Relaxed structures from a DFT study of these cases:
- Al on In's site near the interface of amorphous Al2O3 on amorphous In3GaZn2O8
- Al on In's site with added H near the interface of amorphous Al2O3 on amorphous In3GaZn2O8

They can include metastable forms and reference structures, such as a clean host or a free molecule. Learned potentials proposed many of the starting structures, and made any amorphous part.

A periodic cell (Al53Ga10In29O158Zn20), relaxed in r2SCAN:
270
Lattice="11 0 0 0 11 0 0 0 26.1985" pbc="T T T"
O 0.345 10.07 0.218
O 7.545 9.463 0.266
In 8.244 3.512 0.413
O 5.535 7.156 0.641
In 2.543 3.719 0.671
Zn 6.956 0.237 0.82
Zn 3.597 0.329 0.775
O 9.225 5.184 1.011
Ga 5.723 5.261 1.065
In 3.456 7.446 1.116
In 9.403 9.109 1.112
O 5.967 3.175 1.176
O 1.311 7.724 1.171
O 3.843 5.207 1.429
In 0.095 6.012 1.44
O 9.155 2.241 1.744
Zn 0.037 2.343 1.688
O 3.262 9.676 1.755
O 3.282 2.008 1.938
Zn 1.321 9.744 1.981
O 1.014 3.947 2.288
O 5.881 0.094 2.438
O 9.458 7.477 2.427
O 8.875 10.52 2.598
O 0.854 0.744 2.669
Zn 8.462 5.719 2.721
In 5.324 2.089 2.819
O 6.53 5.637 2.766
O 3.945 7.255 3.18
Zn 4.117 5.18 3.426
Ga 2.361 1.5 3.516
Zn 8.86 2.704 3.571
O 0.581 6.491 3.646
In 4.291 9.457 3.568
Ga 10.285 0.015 3.686
O 0.267 9.391 3.662
O 7.143 1.92 4.017
O 9.424 4.5 4.036
Ga 10.206 7.72 4.141
O 4.735 3.535 4.2
In 7.273 10.684 4.176
O 3.683 0.413 4.301
In 0.638 4.414 4.335
Zn 2.332 7.107 4.326
O 6.145 8.937 4.259
In 6.414 6.893 4.578
O 10.041 1.532 4.672
O 2.656 5.267 4.839
O 1.768 2.556 4.903
O 8.537 7.15 5.026
O 2.995 8.718 5.232
Zn 1.207 9.446 5.398
O 8.992 10.163 5.436
In 6.328 2.946 5.643
O 6.853 5.024 5.692
O 10.85 8.088 5.93
Zn 4.508 0.476 6.074
In 8.96 5.027 6.077
O 6.562 0.417 6.223
In 3.126 3.851 6.198
O 0.104 4.825 6.344
O 5.194 6.954 6.306
In 9.016 1.029 6.486
Zn 1.109 1.538 6.5
O 4.549 2.366 6.582
O 8.146 2.998 6.775
In 8.858 8.46 6.837
O 1.379 10.621 6.864
Zn 0.392 6.566 7.091
In 3.963 8.334 7.129
Zn 5.842 5.474 7.331
O 10.581 1.729 7.617
O 2.103 2.776 7.709
O 9.335 6.466 7.659
O 4.581 10.333 7.656
O 1.82 7.758 7.855
O 7.141 8.975 7.919
O 4.173 4.671 8.071
Al 6.47 10.797 8.063
Ga 0.969 9.466 8.205
O 8.201 0.439 8.36
In 4.008 2.494 8.668
O 5.938 1.565 8.815
O 10.199 9.183 8.764
In 7.725 2.746 8.854
O 6.825 4.791 8.915
In 0.375 2.963 9.073
Zn 8.65 5.57 9.245
O 4.382 8.061 9.236
O 9.447 3.819 9.653
Zn 2.309 7.494 9.788
In 6.581 8.209 9.815
O 1.845 9.645 9.832
In 3.991 10.138 9.847
O 3.231 1.077 9.996
O 6.13 10.272 10.018
In 9.284 0.051 10.065
In 4.847 5.158 10.06
O 8.504 7.221 10.344
Ga 10.174 8.048 10.308
O 10.836 1.335 10.428
O 1.851 3.701 10.35
O 0.541 6.888 10.567
Zn 1.476 0.402 10.675
O 4.674 3.187 10.668
O 7.958 1.655 10.816
Zn 5.973 1.494 10.856
O 3.226 6.293 11.027
O 6.03 6.533 11.084
Ga 3.023 2.706 11.521
O 9.87 9.515 11.476
In 9.249 2.917 11.811
In 1.45 5.277 11.791
O 3.749 9.555 11.985
Zn 7.869 6.394 12.083
In 4.503 7.497 12.248
O 2.108 1.269 12.316
O 10.855 3.99 12.373
O 7.958 4.528 12.53
O 6.255 8.597 12.646
O 5.321 1.223 12.657
O 2.932 4.056 12.794
Zn 5.491 10.347 12.852
O 10.009 1.401 13.289
Ga 9.92 8.968 13.257
O 8.703 7.563 13.444
Ga 0.829 1.435 13.584
In 2.457 9.477 13.623
O 0.626 8.384 13.692
O 0.924 5.659 13.964
O 3.423 7.546 13.97
Al 10.959 4.224 14.097
Ga 5.885 2.076 14.164
O 5.682 3.919 14.194
Al 7.539 4.227 14.223
Zn 3.84 4.5 14.329
O 7.696 2.422 14.433
In 7.14 8.491 14.554
O 1.31 10.952 14.57
O 0.932 2.89 14.704
O 6.347 10.438 14.673
O 9.404 9.915 14.789
O 9.437 4.512 14.947
Al 0.752 7.084 14.898
In 9.126 1.076 15.191
O 7.277 5.716 15.308
O 3.058 9.389 15.702
O 10.207 7.248 15.812
Al 3.638 7.64 15.824
O 5.238 1.581 15.891
O 4.046 5.77 15.873
Al 8.974 5.959 15.906
O 5.616 7.688 15.924
O 1.916 6.885 16.181
Al 6.133 0.071 16.278
O 3 3.53 16.265
Al 9.766 8.953 16.276
Al 1.814 10.528 16.263
Al 5.77 5.856 16.358
Al 1.216 2.65 16.46
O 8.08 8.468 16.604
O 10.378 2.07 16.662
Al 2.37 5.198 16.677
O 7.817 0.405 16.778
O 2.038 1.153 16.876
Al 4.535 2.874 16.93
O 0.274 9.722 16.93
O 0.639 4.312 17.033
O 5.737 4.184 17.188
Al 9.773 3.573 17.402
O 5.485 9.856 17.386
O 8.881 5.153 17.483
Al 6.534 8.284 17.471
O 8.032 2.886 17.833
O 6.615 6.414 17.944
O 3.84 7.759 17.852
Al 7.259 4.465 18.094
O 2.578 10.27 18.208
Al 7.908 1.229 18.339
Al 4.075 9.412 18.337
O 4.207 2.044 18.435
O 2.535 5.315 18.435
Al 2.537 1.153 18.704
Al 0.817 9.633 18.672
O 1.423 2.586 18.834
Al 2.697 6.974 18.944
Al 1.096 4.384 19.078
O 6.459 0.619 19.164
O 10.184 3.503 19.19
O 1.314 8.013 19.158
O 6.806 8.563 19.233
O 10.138 9.107 19.283
O 9.318 0.896 19.366
O 0.021 5.766 19.444
O 0.772 0.215 19.573
Al 10.878 1.865 19.553
Al 7.193 6.828 19.677
O 7.484 4.767 19.855
Al 10.648 7.454 19.911
Al 5.067 1.576 19.958
Al 9.417 5.054 19.968
O 8.905 6.827 20.035
O 4.509 9.388 20.136
Al 6.36 10.018 20.282
Al 9.462 10.368 20.271
O 3.343 0.913 20.39
O 3.403 6.803 20.55
O 1.809 4.337 20.912
O 5.907 6.421 20.862
O 5.893 2.868 20.965
O 7.949 10.229 21.072
O 0.414 1.917 21.294
Al 6.111 4.67 21.32
Al 4.797 7.795 21.295
O 5.55 0.399 21.386
Al 0.928 0.203 21.479
Al 3.779 10.523 21.478
O 9.816 4.65 21.646
O 0.133 7.445 21.628
O 2.066 9.848 21.562
Al 2.916 5.521 21.653
O 10.386 10.415 21.754
O 6.135 8.814 21.97
Al 1.345 3.116 22.1
O 4.337 4.599 22.216
Al 6.475 1.713 22.305
Al 1.677 8.171 22.403
Al 0.085 5.772 22.543
O 3.598 8.268 22.597
O 8.141 2.299 22.699
Al 7.525 9.588 22.659
O 7.155 4.868 22.836
O 1.86 6.316 22.824
O 2.741 2.426 23.009
Al 8.792 4.099 22.989
O 3.961 10.925 23.3
O 0.992 0.43 23.45
O 0.611 4.051 23.358
Al 10.412 9.996 23.448
Al 4.113 3.422 23.529
O 8.937 8.901 23.484
O 7.005 0.091 23.58
O 5.559 2.406 23.697
O 9.787 5.899 23.783
Al 2.63 0.871 23.887
O 0.712 8.812 23.874
O 4.957 6.418 24.116
Al 4.103 7.894 24.227
Al 8.502 1.49 24.266
Al 6.511 5.753 24.254
Al 9.201 7.384 24.442
Al 5.386 10.792 24.361
O 9.802 0.319 24.581
O 9.313 3.359 24.614
O 5.349 9.087 24.829
O 7.508 7.105 24.866
Al 0.042 3.836 24.993
O 3.972 3.381 25.315
Al 0.507 0.605 25.369
O 2.778 8.047 25.363
O 2.329 0.634 25.566
Al 5.655 2.582 25.61
O 6.555 4.589 25.593
Al 0.982 8.408 25.642
O 7.434 1.779 25.668
O 5.163 0.756 25.84
O 10.222 7.782 25.817
O 0.415 2.318 25.904
Al 6.509 8.206 25.851
O 0.998 4.942 25.988

A periodic cell (Al53Ga10In29O158Zn20, charge -1, net moment 1 μB), relaxed in r2SCAN:
270
Lattice="11 0 0 0 11 0 0 0 26.1985" pbc="T T T"
O 0.347 10.082 0.206
O 7.546 9.48 0.254
In 8.22 3.532 0.432
O 5.518 7.171 0.621
In 2.54 3.726 0.678
Zn 3.601 0.341 0.78
Zn 6.979 0.26 0.829
O 9.223 5.202 0.991
Ga 5.712 5.277 1.062
In 3.44 7.461 1.117
In 9.4 9.117 1.118
O 5.963 3.183 1.167
O 1.296 7.733 1.161
O 3.835 5.221 1.423
In 0.099 6.008 1.454
Zn 0.028 2.341 1.698
O 9.144 2.254 1.741
O 3.255 9.683 1.747
O 3.272 2.018 1.934
Zn 1.313 9.763 1.985
O 1.002 3.955 2.282
O 5.877 0.114 2.419
O 9.455 7.484 2.424
O 8.868 10.538 2.587
O 0.845 0.747 2.671
O 6.53 5.649 2.747
Zn 8.461 5.731 2.714
In 5.316 2.103 2.822
O 3.93 7.265 3.174
Zn 4.118 5.201 3.43
Ga 2.353 1.502 3.519
Zn 8.855 2.715 3.575
O 0.577 6.495 3.642
In 4.279 9.462 3.572
Ga 10.264 0.01 3.712
O 0.26 9.393 3.659
O 7.136 1.932 4.015
O 9.42 4.515 4.028
Ga 10.205 7.725 4.142
O 4.735 3.554 4.195
O 6.147 8.944 4.231
In 7.259 10.699 4.173
O 3.688 0.424 4.294
In 0.633 4.415 4.34
Zn 2.324 7.116 4.34
In 6.416 6.903 4.58
O 10.043 1.552 4.669
O 2.648 5.275 4.835
O 1.768 2.564 4.904
O 8.539 7.164 5.027
O 2.992 8.728 5.235
Zn 1.204 9.458 5.401
O 9.004 10.184 5.414
In 6.324 2.959 5.645
O 6.851 5.037 5.691
O 10.854 8.095 5.932
Zn 4.504 0.483 6.076
In 8.958 5.038 6.078
O 6.562 0.424 6.221
In 3.125 3.869 6.204
O 0.1 4.83 6.348
O 5.196 6.973 6.31
In 9.015 1.046 6.485
Zn 1.117 1.542 6.503
O 4.542 2.373 6.578
O 8.147 3.012 6.776
In 8.861 8.475 6.837
O 1.39 10.627 6.871
Zn 0.39 6.572 7.101
In 3.957 8.344 7.141
Zn 5.845 5.493 7.336
O 10.587 1.724 7.621
O 2.1 2.789 7.713
O 9.337 6.481 7.663
O 4.582 10.346 7.667
O 1.817 7.765 7.87
O 7.144 8.997 7.919
O 4.176 4.679 8.073
Al 6.468 10.812 8.065
Ga 0.969 9.475 8.215
O 8.197 0.461 8.361
In 4.007 2.505 8.668
O 5.932 1.575 8.816
O 10.198 9.197 8.777
In 7.722 2.757 8.855
O 6.828 4.802 8.921
In 0.373 2.977 9.067
Zn 8.65 5.584 9.245
O 4.38 8.072 9.256
O 9.45 3.833 9.661
Zn 2.314 7.498 9.799
In 6.585 8.22 9.814
O 1.843 9.662 9.844
In 3.989 10.156 9.853
O 3.221 1.098 10.009
O 6.129 10.287 10.034
In 9.274 0.054 10.07
In 4.857 5.169 10.063
Ga 10.18 8.056 10.318
O 10.817 1.359 10.444
O 1.844 3.704 10.362
O 8.512 7.226 10.359
O 0.551 6.9 10.595
Zn 1.457 0.415 10.677
O 4.677 3.196 10.677
O 7.952 1.668 10.825
Zn 5.973 1.508 10.86
O 3.23 6.294 11.043
O 6.038 6.538 11.106
Ga 3.022 2.701 11.517
O 9.882 9.52 11.494
In 9.267 2.926 11.796
In 1.453 5.279 11.798
O 3.751 9.568 11.998
Zn 7.87 6.393 12.088
In 4.507 7.511 12.247
O 2.103 1.267 12.325
O 10.855 4.007 12.398
O 7.976 4.529 12.558
O 5.319 1.236 12.67
O 6.257 8.611 12.661
O 2.923 4.044 12.805
Zn 5.496 10.36 12.849
O 10.008 1.415 13.306
Ga 9.921 8.962 13.265
O 8.707 7.555 13.469
Ga 0.829 1.44 13.592
In 2.455 9.485 13.624
O 0.627 8.386 13.718
O 0.939 5.654 14.004
O 3.426 7.555 13.978
Al 10.962 4.226 14.12
Ga 5.884 2.082 14.176
O 5.684 3.926 14.211
Al 7.543 4.226 14.241
Zn 3.847 4.52 14.315
O 7.69 2.427 14.471
In 7.143 8.505 14.558
O 1.304 10.955 14.58
O 0.931 2.888 14.724
O 6.352 10.453 14.683
O 9.402 9.916 14.798
Al 0.756 7.087 14.92
O 9.448 4.506 14.996
In 9.131 1.079 15.199
O 7.281 5.711 15.33
O 3.06 9.398 15.713
O 10.212 7.253 15.837
Al 3.64 7.648 15.824
O 5.236 1.587 15.908
O 4.044 5.773 15.873
Al 8.973 5.97 15.925
O 5.617 7.691 15.929
O 1.922 6.899 16.202
Al 6.136 0.081 16.286
O 2.994 3.534 16.285
Al 9.766 8.958 16.284
Al 1.811 10.533 16.265
Al 5.767 5.859 16.363
Al 1.22 2.654 16.479
O 8.081 8.467 16.615
O 10.381 2.071 16.683
Al 2.372 5.205 16.678
O 7.821 0.407 16.79
O 2.041 1.154 16.886
Al 4.53 2.88 16.941
O 0.273 9.73 16.939
O 0.636 4.322 17.04
O 5.728 4.192 17.204
Al 9.771 3.588 17.39
O 5.486 9.863 17.389
O 8.88 5.17 17.508
Al 6.531 8.289 17.473
O 8.029 2.899 17.829
O 3.845 7.764 17.858
O 6.609 6.42 17.95
Al 7.254 4.475 18.099
O 2.577 10.275 18.221
Al 7.906 1.242 18.342
Al 4.074 9.419 18.336
O 4.202 2.05 18.447
O 2.534 5.323 18.439
Al 2.532 1.158 18.713
Al 0.817 9.644 18.678
O 1.422 2.597 18.83
Al 2.692 6.983 18.942
Al 1.089 4.395 19.073
O 6.456 0.631 19.164
O 10.182 3.515 19.185
O 1.309 8.022 19.159
O 6.802 8.57 19.235
O 10.136 9.121 19.289
O 9.313 0.91 19.372
O 0.017 5.78 19.44
Al 10.874 1.877 19.547
O 0.768 0.23 19.573
Al 7.187 6.837 19.68
O 7.479 4.774 19.86
Al 10.643 7.465 19.91
Al 5.063 1.583 19.967
Al 9.413 5.064 19.956
O 8.899 6.838 20.033
O 4.504 9.395 20.135
Al 6.354 10.026 20.28
Al 9.457 10.383 20.274
O 3.333 0.923 20.401
O 3.396 6.814 20.551
O 1.799 4.35 20.911
O 5.899 6.427 20.859
O 5.894 2.871 20.971
O 7.943 10.24 21.07
O 0.408 1.933 21.29
Al 6.107 4.674 21.32
Al 4.792 7.802 21.296
O 5.543 0.403 21.381
Al 0.925 0.219 21.484
Al 3.77 10.526 21.48
O 9.813 4.664 21.636
O 0.125 7.456 21.626
O 2.055 9.855 21.553
Al 2.909 5.531 21.65
O 10.381 10.433 21.755
O 6.133 8.818 21.963
Al 1.335 3.132 22.102
O 4.33 4.606 22.205
Al 6.479 1.709 22.317
Al 1.67 8.185 22.402
Al 0.077 5.785 22.539
O 3.592 8.289 22.592
O 8.141 2.32 22.698
Al 7.513 9.605 22.659
O 7.148 4.886 22.832
O 1.853 6.329 22.82
O 2.734 2.447 23.006
Al 8.791 4.133 22.989
O 3.953 10.939 23.296
O 0.997 0.449 23.441
O 0.597 4.067 23.358
Al 10.4 10.01 23.449
Al 4.11 3.437 23.527
O 8.927 8.917 23.477
O 6.981 0.105 23.561
O 5.554 2.421 23.692
O 9.761 5.913 23.765
Al 2.63 0.894 23.888
O 0.705 8.828 23.866
O 4.945 6.431 24.087
Al 6.498 5.769 24.25
Al 4.095 7.907 24.225
Al 8.534 1.551 24.276
Al 9.186 7.399 24.437
Al 5.377 10.806 24.361
O 9.803 0.342 24.571
O 9.31 3.375 24.611
O 5.342 9.1 24.821
O 7.493 7.124 24.857
Al 0.041 3.845 25.001
O 3.967 3.396 25.309
Al 0.51 0.616 25.371
O 2.766 8.057 25.352
O 2.33 0.654 25.564
Al 5.648 2.591 25.606
O 6.543 4.605 25.584
Al 0.971 8.42 25.639
O 7.434 1.796 25.659
O 5.157 0.772 25.831
O 10.21 7.803 25.8
O 0.402 2.325 25.903
Al 6.502 8.227 25.852
O 0.998 4.953 25.983

A periodic cell (Al53Ga10In29O158Zn20), relaxed in r2SCAN:
270
Lattice="11 0 0 0 11 0 0 0 26.1985" pbc="T T T"
O 0.321 10.074 0.216
O 7.522 9.472 0.25
In 8.234 3.507 0.413
In 2.526 3.751 0.65
O 5.536 7.154 0.651
Zn 3.573 0.351 0.778
Zn 6.934 0.228 0.865
O 9.197 5.184 1.024
Ga 5.708 5.256 1.077
In 3.459 7.461 1.118
In 9.37 9.112 1.099
O 5.944 3.173 1.2
O 1.305 7.733 1.173
O 3.827 5.22 1.434
In 0.06 6.039 1.426
Zn -0.001 2.455 1.651
O 3.234 9.691 1.744
O 9.131 2.255 1.788
O 3.254 2.052 1.923
Zn 1.3 9.71 1.974
O 1.006 4.003 2.288
O 9.399 7.495 2.423
O 5.821 0.11 2.457
O 0.826 0.809 2.569
O 8.788 10.531 2.582
Zn 8.418 5.731 2.724
In 5.269 2.095 2.842
O 6.485 5.622 2.793
O 3.906 7.272 3.19
Zn 4.078 5.213 3.43
Ga 10.276 0.115 3.485
Ga 2.296 1.554 3.479
Zn 8.794 2.708 3.619
O 0.52 6.526 3.621
O 0.183 9.459 3.629
In 4.221 9.496 3.581
O 9.38 4.503 4.032
O 7.08 1.891 4.069
Ga 10.142 7.757 4.137
O 4.67 3.551 4.245
O 6.091 8.924 4.171
In 7.195 10.681 4.231
O 3.585 0.459 4.275
In 0.613 4.469 4.337
Zn 2.254 7.145 4.288
O 10.024 1.496 4.631
In 6.362 6.926 4.592
O 1.738 2.613 4.884
O 2.637 5.318 4.858
O 8.484 7.18 5.033
O 2.845 8.768 5.177
Zn 1.105 9.541 5.411
In 6.29 3.013 5.631
O 8.769 10.174 5.601
O 6.797 5.081 5.704
O 10.796 8.118 5.904
Zn 4.227 0.446 6.144
In 8.925 5.071 6.058
O 6.188 0.193 6.209
In 3.173 3.876 6.18
O 0.06 4.931 6.308
O 5.199 7.072 6.398
In 9.272 0.974 6.532
Zn 1.07 1.673 6.511
O 4.598 2.351 6.658
O 8.117 2.962 6.659
O 0.617 10.77 6.802
In 8.834 8.47 6.915
Zn 0.347 6.633 7.096
In 3.819 8.355 7.144
Zn 5.851 5.537 7.371
O 10.498 2.244 7.525
O 3.434 10.361 7.532
O 2.12 2.819 7.682
O 9.243 6.486 7.664
O 1.754 7.825 7.883
Al 6.62 10.858 7.889
O 4.192 4.678 8.049
O 7.125 9.142 8.057
Ga 0.881 9.57 8.189
O 8.143 0.698 8.347
In 3.955 2.392 8.654
O 10.13 9.123 8.745
In 8.071 2.887 8.762
O 6.884 4.721 8.874
O 5.469 0.67 9.056
In 0.41 3.005 9.163
Zn 8.617 5.687 9.329
O 4.527 8.407 9.271
In 3.801 10.335 9.739
O 9.566 4.011 9.75
Zn 2.165 7.597 9.844
O 1.692 9.673 9.864
O 2.873 1.205 9.994
In 4.819 5.102 10.038
In 6.615 8.355 9.957
O 10.567 1.32 10.335
In 8.883 0.065 10.37
O 1.852 3.785 10.359
O 8.493 7.298 10.424
Ga 10.165 8.132 10.366
O 4.662 3.09 10.556
O 0.485 6.909 10.639
O 7.824 1.992 10.721
Zn 1.155 0.355 10.764
Zn 5.959 1.531 10.883
O 3.188 6.344 10.922
O 7.04 10.194 10.906
O 5.974 6.527 10.952
Ga 2.931 2.65 11.469
O 10.049 9.594 11.554
In 9.209 3.066 11.84
In 1.454 5.319 11.82
O 3.879 9.6 11.911
Zn 7.759 6.552 12.177
In 4.457 7.49 12.184
O 1.974 1.252 12.304
O 10.895 3.989 12.425
O 7.953 4.658 12.587
Zn 5.863 10.25 12.649
O 5.341 1.155 12.663
O 3.003 4.053 12.71
O 6.28 8.267 12.785
O 9.963 1.422 13.275
Ga 10.019 9 13.315
O 8.806 7.605 13.511
Ga 0.776 1.426 13.635
In 2.581 9.556 13.597
O 0.728 8.419 13.726
O 3.423 7.578 13.945
O 0.992 5.657 14.006
Ga 5.889 2.065 14.13
Al 10.994 4.239 14.148
O 5.677 3.913 14.197
Al 7.519 4.255 14.247
Zn 3.828 4.467 14.318
O 7.7 2.449 14.414
In 7.204 8.443 14.627
O 6.45 10.407 14.613
O 1.351 10.955 14.577
O 0.956 2.887 14.728
O 9.479 9.945 14.847
Al 0.816 7.113 14.912
O 9.475 4.51 15.004
In 9.111 1.085 15.198
O 7.304 5.728 15.343
O 3.126 9.415 15.702
O 4.067 5.775 15.844
O 10.265 7.252 15.842
Al 3.673 7.654 15.805
O 5.255 1.558 15.862
Al 9.014 5.974 15.936
O 5.639 7.686 15.959
Al 6.154 0.043 16.215
O 1.963 6.909 16.206
O 3.029 3.534 16.256
Al 9.817 8.953 16.312
Al 1.853 10.523 16.263
Al 5.778 5.86 16.373
Al 1.238 2.649 16.49
O 10.392 2.069 16.67
Al 2.405 5.209 16.673
O 8.128 8.448 16.652
O 7.812 0.412 16.773
O 2.07 1.151 16.876
Al 4.563 2.858 16.911
O 0.329 9.716 16.947
O 0.665 4.323 17.033
O 5.751 4.182 17.184
Al 9.78 3.58 17.389
O 5.525 9.862 17.376
O 8.899 5.165 17.515
Al 6.557 8.281 17.496
O 8.04 2.892 17.828
O 3.876 7.765 17.865
O 6.624 6.407 17.967
Al 7.268 4.472 18.102
O 2.611 10.274 18.219
Al 7.909 1.231 18.335
Al 4.11 9.421 18.331
O 4.23 2.04 18.424
O 2.561 5.319 18.434
Al 2.559 1.153 18.699
Al 0.852 9.634 18.682
O 1.437 2.587 18.808
Al 2.722 6.98 18.94
Al 1.113 4.39 19.066
O 6.475 0.621 19.185
O 10.198 3.504 19.182
O 1.336 8.013 19.172
O 6.817 8.563 19.254
O 10.157 9.109 19.276
O 9.326 0.891 19.355
Al 10.888 1.863 19.534
O 0.038 5.767 19.451
O 0.79 0.22 19.568
Al 7.205 6.826 19.694
O 7.489 4.765 19.867
Al 10.662 7.455 19.91
Al 5.078 1.58 19.955
Al 9.429 5.053 19.958
O 8.919 6.827 20.035
O 4.525 9.399 20.142
Al 6.369 10.025 20.295
Al 9.466 10.365 20.264
O 3.357 0.926 20.39
O 3.422 6.803 20.55
O 1.826 4.331 20.901
O 5.921 6.428 20.882
O 5.891 2.876 20.968
O 7.959 10.23 21.084
O 0.42 1.92 21.28
Al 6.114 4.675 21.325
Al 4.805 7.802 21.299
O 5.554 0.405 21.401
Al 0.931 0.207 21.47
Al 3.786 10.534 21.48
O 9.807 4.653 21.647
Al 2.922 5.522 21.646
O 0.135 7.451 21.629
O 2.074 9.857 21.565
O 10.394 10.412 21.746
O 6.138 8.822 21.986
Al 1.351 3.117 22.09
O 4.34 4.602 22.222
Al 6.463 1.726 22.304
Al 1.68 8.172 22.401
Al 0.085 5.775 22.538
O 3.598 8.267 22.598
O 8.133 2.286 22.701
Al 7.533 9.591 22.67
O 7.153 4.86 22.845
O 1.863 6.314 22.814
O 2.739 2.423 23.009
Al 8.781 4.074 22.977
O 0.611 4.052 23.344
O 3.957 10.928 23.308
Al 10.423 10.008 23.445
O 0.978 0.429 23.45
Al 4.109 3.421 23.529
O 8.947 8.905 23.491
O 7.012 0.09 23.605
O 5.556 2.406 23.706
O 9.813 5.907 23.795
Al 2.617 0.869 23.889
O 0.714 8.812 23.875
O 4.961 6.419 24.131
Al 4.097 7.891 24.228
Al 8.458 1.452 24.267
Al 6.511 5.744 24.264
Al 9.205 7.385 24.442
Al 5.38 10.793 24.373
O 9.79 0.322 24.582
O 9.29 3.375 24.613
O 5.336 9.086 24.835
O 7.511 7.101 24.868
Al 0.017 3.865 24.971
O 3.965 3.391 25.315
Al 0.486 0.622 25.377
O 2.772 8.043 25.365
O 2.306 0.651 25.569
Al 5.641 2.583 25.625
O 6.541 4.581 25.607
Al 0.976 8.412 25.639
O 7.421 1.775 25.688
O 5.147 0.76 25.848
O 10.218 7.774 25.828
Al 6.499 8.2 25.846
O 0.389 2.344 25.89
O 0.972 4.962 25.979
